Relaxed structures from a DFT study of CF4 adsorbed on bare Cu(111)

They can include metastable forms and reference structures, such as a clean host or a free molecule. Learned potentials proposed many of the starting structures, and made any amorphous part.

A slab (CCu64F4), relaxed in r2SCAN+rVV10 with the first 32 atoms held:
69
Lattice="10.07 0 0 -5.035 8.7209 0 0 0 23" pbc="T T F"
Cu 0 1.454 5
Cu 2.518 1.454 5
Cu 5.035 1.454 5
Cu 7.553 1.454 5
Cu -1.259 3.634 5
Cu 1.259 3.634 5
Cu 3.776 3.634 5
Cu 6.294 3.634 5
Cu -2.518 5.814 5
Cu 0 5.814 5
Cu 2.518 5.814 5
Cu 5.035 5.814 5
Cu -3.776 7.994 5
Cu -1.259 7.994 5
Cu 1.259 7.994 5
Cu 3.776 7.994 5
Cu 1.259 0.727 7.056
Cu 3.776 0.727 7.056
Cu 6.294 0.727 7.056
Cu 8.811 0.727 7.056
Cu 0 2.907 7.056
Cu 2.518 2.907 7.056
Cu 5.035 2.907 7.056
Cu 7.553 2.907 7.056
Cu -1.259 5.087 7.056
Cu 1.259 5.087 7.056
Cu 3.776 5.087 7.056
Cu 6.294 5.087 7.056
Cu -2.518 7.267 7.056
Cu 0 7.267 7.056
Cu 2.518 7.267 7.056
Cu 5.035 7.267 7.056
Cu 2.481 0.021 9.097
Cu 4.999 0.021 9.097
Cu 7.516 0.021 9.097
Cu 10.033 0.021 9.097
Cu 1.222 2.201 9.097
Cu 3.74 2.201 9.098
Cu 6.257 2.201 9.098
Cu 8.775 2.2 9.098
Cu -0.036 4.381 9.098
Cu 2.481 4.381 9.098
Cu 4.998 4.381 9.098
Cu 7.516 4.38 9.098
Cu -1.295 6.561 9.098
Cu 1.223 6.562 9.098
Cu 3.74 6.562 9.098
Cu 6.256 6.562 9.098
Cu -0.046 1.48 11.129
Cu 2.471 1.48 11.128
Cu 4.989 1.48 11.128
Cu 7.507 1.479 11.129
Cu -1.304 3.659 11.127
Cu 1.213 3.659 11.128
Cu 3.73 3.66 11.129
Cu 6.247 3.659 11.128
Cu -2.565 5.839 11.125
Cu -0.045 5.839 11.125
Cu 2.472 5.84 11.128
Cu 4.988 5.84 11.128
Cu -3.823 8.021 11.126
Cu -1.305 8.022 11.125
Cu 1.214 8.021 11.127
Cu 3.73 8.02 11.129
F -2.393 5.887 14.288
F -0.232 5.993 14.31
F -1.404 7.812 14.302
C -1.347 6.563 14.742
F -1.361 6.56 16.064

A slab (CCu64F4), relaxed in r2SCAN+rVV10 with the first 32 atoms held:
69
Lattice="10.07 0 0 -5.035 8.7209 0 0 0 23" pbc="T T F"
Cu 0 1.454 5
Cu 2.518 1.454 5
Cu 5.035 1.454 5
Cu 7.553 1.454 5
Cu -1.259 3.634 5
Cu 1.259 3.634 5
Cu 3.776 3.634 5
Cu 6.294 3.634 5
Cu -2.518 5.814 5
Cu 0 5.814 5
Cu 2.518 5.814 5
Cu 5.035 5.814 5
Cu -3.776 7.994 5
Cu -1.259 7.994 5
Cu 1.259 7.994 5
Cu 3.776 7.994 5
Cu 1.259 0.727 7.056
Cu 3.776 0.727 7.056
Cu 6.294 0.727 7.056
Cu 8.811 0.727 7.056
Cu 0 2.907 7.056
Cu 2.518 2.907 7.056
Cu 5.035 2.907 7.056
Cu 7.553 2.907 7.056
Cu -1.259 5.087 7.056
Cu 1.259 5.087 7.056
Cu 3.776 5.087 7.056
Cu 6.294 5.087 7.056
Cu -2.518 7.267 7.056
Cu 0 7.267 7.056
Cu 2.518 7.267 7.056
Cu 5.035 7.267 7.056
Cu 2.481 0.021 9.097
Cu 4.999 0.021 9.097
Cu 7.517 0.021 9.097
Cu 10.033 0.021 9.097
Cu 1.222 2.201 9.097
Cu 3.74 2.201 9.098
Cu 6.257 2.201 9.098
Cu 8.775 2.2 9.097
Cu -0.036 4.381 9.097
Cu 2.481 4.381 9.098
Cu 4.998 4.381 9.098
Cu 7.516 4.381 9.098
Cu -1.295 6.562 9.098
Cu 1.223 6.562 9.097
Cu 3.74 6.562 9.097
Cu 6.257 6.562 9.098
Cu -0.046 1.48 11.129
Cu 2.471 1.481 11.128
Cu 4.989 1.48 11.128
Cu 7.507 1.48 11.129
Cu -1.304 3.659 11.127
Cu 1.213 3.659 11.128
Cu 3.73 3.66 11.129
Cu 6.247 3.659 11.128
Cu -2.565 5.84 11.125
Cu -0.044 5.839 11.124
Cu 2.473 5.84 11.128
Cu 4.988 5.84 11.128
Cu -3.823 8.021 11.127
Cu -1.305 8.022 11.125
Cu 1.214 8.021 11.126
Cu 3.73 8.021 11.129
F -2.355 5.91 14.294
F -0.19 5.928 14.286
F -1.288 7.793 14.298
C -1.276 6.542 14.735
F -1.271 6.537 16.056

A slab (CCu64F4), relaxed in r2SCAN+rVV10 with the first 32 atoms held:
69
Lattice="10.07 0 0 -5.035 8.7209 0 0 0 23" pbc="T T F"
Cu 0 1.454 5
Cu 2.518 1.454 5
Cu 5.035 1.454 5
Cu 7.553 1.454 5
Cu -1.259 3.634 5
Cu 1.259 3.634 5
Cu 3.776 3.634 5
Cu 6.294 3.634 5
Cu -2.518 5.814 5
Cu 0 5.814 5
Cu 2.518 5.814 5
Cu 5.035 5.814 5
Cu -3.776 7.994 5
Cu -1.259 7.994 5
Cu 1.259 7.994 5
Cu 3.776 7.994 5
Cu 1.259 0.727 7.056
Cu 3.776 0.727 7.056
Cu 6.294 0.727 7.056
Cu 8.811 0.727 7.056
Cu 0 2.907 7.056
Cu 2.518 2.907 7.056
Cu 5.035 2.907 7.056
Cu 7.553 2.907 7.056
Cu -1.259 5.087 7.056
Cu 1.259 5.087 7.056
Cu 3.776 5.087 7.056
Cu 6.294 5.087 7.056
Cu -2.518 7.267 7.056
Cu 0 7.267 7.056
Cu 2.518 7.267 7.056
Cu 5.035 7.267 7.056
Cu 2.48 0.022 9.097
Cu 4.998 0.021 9.098
Cu 7.517 0.022 9.097
Cu 10.034 0.021 9.097
Cu 1.222 2.201 9.097
Cu 3.739 2.202 9.098
Cu 6.258 2.202 9.098
Cu 8.775 2.201 9.098
Cu -0.037 4.381 9.098
Cu 2.481 4.381 9.098
Cu 4.998 4.382 9.098
Cu 7.516 4.381 9.098
Cu -1.296 6.562 9.098
Cu 1.222 6.562 9.098
Cu 3.74 6.562 9.098
Cu 6.257 6.562 9.098
Cu -0.046 1.48 11.128
Cu 2.471 1.481 11.128
Cu 4.989 1.482 11.127
Cu 7.507 1.481 11.128
Cu -1.305 3.66 11.128
Cu 1.213 3.66 11.128
Cu 3.73 3.66 11.129
Cu 6.248 3.66 11.129
Cu -2.564 5.84 11.127
Cu -0.046 5.839 11.125
Cu 2.473 5.84 11.127
Cu 4.989 5.841 11.129
Cu -3.823 8.021 11.128
Cu -1.306 8.022 11.125
Cu 1.214 8.022 11.124
Cu 3.731 8.021 11.128
F -0.04 6.104 14.308
F -1.091 7.996 14.293
F 1.073 7.96 14.284
C -0.018 7.358 14.737
F -0.012 7.372 16.059

A slab (CCu64F4), relaxed in r2SCAN+rVV10 with the first 32 atoms held:
69
Lattice="10.07 0 0 -5.035 8.7209 0 0 0 23" pbc="T T F"
Cu 0 1.454 5
Cu 2.518 1.454 5
Cu 5.035 1.454 5
Cu 7.553 1.454 5
Cu -1.259 3.634 5
Cu 1.259 3.634 5
Cu 3.776 3.634 5
Cu 6.294 3.634 5
Cu -2.518 5.814 5
Cu 0 5.814 5
Cu 2.518 5.814 5
Cu 5.035 5.814 5
Cu -3.776 7.994 5
Cu -1.259 7.994 5
Cu 1.259 7.994 5
Cu 3.776 7.994 5
Cu 1.259 0.727 7.056
Cu 3.776 0.727 7.056
Cu 6.294 0.727 7.056
Cu 8.811 0.727 7.056
Cu 0 2.907 7.056
Cu 2.518 2.907 7.056
Cu 5.035 2.907 7.056
Cu 7.553 2.907 7.056
Cu -1.259 5.087 7.056
Cu 1.259 5.087 7.056
Cu 3.776 5.087 7.056
Cu 6.294 5.087 7.056
Cu -2.518 7.267 7.056
Cu 0 7.267 7.056
Cu 2.518 7.267 7.056
Cu 5.035 7.267 7.056
Cu 2.481 0.021 9.097
Cu 4.998 0.021 9.097
Cu 7.516 0.021 9.098
Cu 10.034 0.021 9.097
Cu 1.222 2.2 9.097
Cu 3.74 2.201 9.098
Cu 6.257 2.201 9.098
Cu 8.775 2.201 9.098
Cu -0.037 4.381 9.098
Cu 2.481 4.381 9.098
Cu 4.999 4.381 9.098
Cu 7.516 4.382 9.098
Cu -1.296 6.562 9.097
Cu 1.222 6.562 9.098
Cu 3.741 6.562 9.098
Cu 6.257 6.562 9.097
Cu -0.046 1.479 11.128
Cu 2.472 1.479 11.128
Cu 4.989 1.48 11.129
Cu 7.507 1.48 11.129
Cu -1.306 3.66 11.127
Cu 1.213 3.659 11.125
Cu 3.732 3.659 11.127
Cu 6.248 3.66 11.129
Cu -2.564 5.84 11.128
Cu -0.047 5.841 11.125
Cu 2.473 5.841 11.125
Cu 4.99 5.84 11.128
Cu -3.822 8.021 11.128
Cu -1.305 8.021 11.128
Cu 1.213 8.022 11.127
Cu 3.731 8.021 11.128
F 1.25 3.85 14.298
F 0.158 5.718 14.3
F 2.322 5.731 14.292
C 1.245 5.1 14.738
F 1.25 5.102 16.06

A slab (CCu64F4), relaxed in rev-vdW-DF2 with the first 32 atoms held:
69
Lattice="10.204 0 0 -5.102 8.8369 0 0 0 23.3059" pbc="T T F"
Cu 0 1.473 5.066
Cu 2.551 1.473 5.066
Cu 5.102 1.473 5.066
Cu 7.653 1.473 5.066
Cu -1.276 3.682 5.066
Cu 1.276 3.682 5.066
Cu 3.826 3.682 5.066
Cu 6.378 3.682 5.066
Cu -2.551 5.891 5.066
Cu 0 5.891 5.066
Cu 2.551 5.891 5.066
Cu 5.102 5.891 5.066
Cu -3.826 8.1 5.066
Cu -1.276 8.1 5.066
Cu 1.276 8.1 5.066
Cu 3.826 8.1 5.066
Cu 1.276 0.737 7.15
Cu 3.826 0.737 7.15
Cu 6.378 0.737 7.15
Cu 8.928 0.737 7.15
Cu 0 2.946 7.15
Cu 2.551 2.946 7.15
Cu 5.102 2.946 7.15
Cu 7.653 2.946 7.15
Cu -1.276 5.155 7.15
Cu 1.276 5.155 7.15
Cu 3.826 5.155 7.15
Cu 6.378 5.155 7.15
Cu -2.551 7.364 7.15
Cu 0 7.364 7.15
Cu 2.552 7.364 7.15
Cu 5.102 7.364 7.15
Cu 2.517 0.02 9.216
Cu 5.07 0.02 9.216
Cu 7.62 0.019 9.216
Cu 10.17 0.019 9.216
Cu 1.242 2.228 9.216
Cu 3.793 2.228 9.217
Cu 6.345 2.228 9.216
Cu 8.896 2.228 9.216
Cu -0.033 4.437 9.216
Cu 2.518 4.437 9.217
Cu 5.069 4.437 9.217
Cu 7.62 4.437 9.216
Cu -1.308 6.647 9.215
Cu 1.243 6.647 9.216
Cu 3.793 6.647 9.216
Cu 6.344 6.647 9.216
Cu -0.04 1.496 11.277
Cu 2.511 1.496 11.277
Cu 5.062 1.496 11.277
Cu 7.613 1.496 11.277
Cu -1.315 3.705 11.276
Cu 1.236 3.705 11.277
Cu 3.787 3.705 11.277
Cu 6.337 3.705 11.277
Cu -2.591 5.914 11.272
Cu -0.039 5.914 11.273
Cu 2.511 5.914 11.277
Cu 5.062 5.914 11.277
Cu -3.867 8.124 11.276
Cu -1.315 8.124 11.271
Cu 1.236 8.124 11.276
Cu 3.787 8.124 11.277
F -2.48 6.063 14.694
F -0.298 6.063 14.707
F -1.389 7.953 14.694
C -1.392 6.695 15.144
F -1.4 6.699 16.478

A slab (CCu64F4), relaxed in vdW-DF2 with the first 32 atoms held:
69
Lattice="10.6168 0 0 -5.3084 9.1944 0 0 0 24.2489" pbc="T T F"
Cu 0 1.533 5.271
Cu 2.655 1.533 5.271
Cu 5.308 1.533 5.271
Cu 7.963 1.533 5.271
Cu -1.327 3.831 5.271
Cu 1.327 3.831 5.271
Cu 3.981 3.831 5.271
Cu 6.636 3.831 5.271
Cu -2.655 6.13 5.271
Cu 0 6.13 5.271
Cu 2.655 6.13 5.271
Cu 5.308 6.13 5.271
Cu -3.981 8.428 5.271
Cu -1.327 8.428 5.271
Cu 1.327 8.428 5.271
Cu 3.981 8.428 5.271
Cu 1.327 0.766 7.439
Cu 3.981 0.766 7.439
Cu 6.636 0.766 7.439
Cu 9.289 0.766 7.439
Cu 0 3.065 7.439
Cu 2.655 3.065 7.439
Cu 5.308 3.065 7.439
Cu 7.963 3.065 7.439
Cu -1.327 5.363 7.439
Cu 1.327 5.363 7.439
Cu 3.981 5.363 7.439
Cu 6.636 5.363 7.439
Cu -2.655 7.662 7.439
Cu 0 7.662 7.439
Cu 2.655 7.662 7.439
Cu 5.308 7.662 7.439
Cu 2.63 0.014 9.585
Cu 5.287 0.014 9.585
Cu 7.94 0.013 9.588
Cu 10.592 0.013 9.587
Cu 1.304 2.311 9.588
Cu 3.958 2.312 9.588
Cu 6.613 2.311 9.588
Cu 9.267 2.31 9.588
Cu -0.022 4.608 9.586
Cu 2.632 4.61 9.588
Cu 5.285 4.609 9.588
Cu 7.939 4.608 9.585
Cu -1.35 6.908 9.583
Cu 1.306 6.909 9.586
Cu 3.958 6.909 9.588
Cu 6.61 6.909 9.585
Cu -0.024 1.545 11.742
Cu 2.63 1.546 11.741
Cu 5.285 1.545 11.741
Cu 7.939 1.545 11.742
Cu -1.351 3.843 11.739
Cu 1.303 3.843 11.742
Cu 3.957 3.844 11.742
Cu 6.611 3.843 11.741
Cu -2.68 6.141 11.728
Cu -0.023 6.141 11.729
Cu 2.63 6.142 11.742
Cu 5.283 6.142 11.741
Cu -4.006 8.441 11.738
Cu -1.352 8.443 11.729
Cu 1.304 8.441 11.739
Cu 3.957 8.441 11.742
F -2.463 6.255 15.111
F -0.257 6.271 15.115
F -1.373 8.175 15.118
C -1.365 6.899 15.566
F -1.368 6.896 16.914
